Relaxed point defects in Fe3AlSi2 (P4/mmm)

Each is one defect in a periodic cell, named by the atoms that it adds and removes. Nearby atoms may have rearranged, and its site needn't be the most stable one. Unless it was free, the lattice is the bulk crystal's, which may come from another functional.

One interstitial H atom (Al4Fe12HSi8), relaxed in r2SCAN with the lattice free:
25
Lattice="5.5279 -0.0001 0 -5.5279 5.5279 0 -13.8198 13.8198 8.333" pbc="T T T"
Fe 2.777 0.01 0.001
Fe 0.013 2.774 0.001
Fe -5.515 5.538 0.008
Si -4.122 4.145 1.386
Si -1.381 4.145 1.386
Si -6.909 6.932 1.386
Si -4.122 6.932 1.386
Fe -5.515 5.539 2.615
Fe -2.751 5.538 2.672
Fe -8.279 8.302 2.658
Fe -5.515 8.303 2.672
Al -6.928 6.952 4.168
Al -4.103 6.951 4.168
Al -9.63 9.653 4.168
Al -6.929 9.653 4.168
H -11.048 11.062 4.168
Fe -11.043 11.067 5.721
Fe -8.279 11.066 5.664
Fe -13.807 13.83 5.677
Fe -11.043 13.831 5.664
Si -12.437 12.46 6.95
Si -9.65 12.46 6.95
Si -15.178 15.201 6.95
Si -12.437 15.201 6.95
Fe -16.571 16.594 8.327
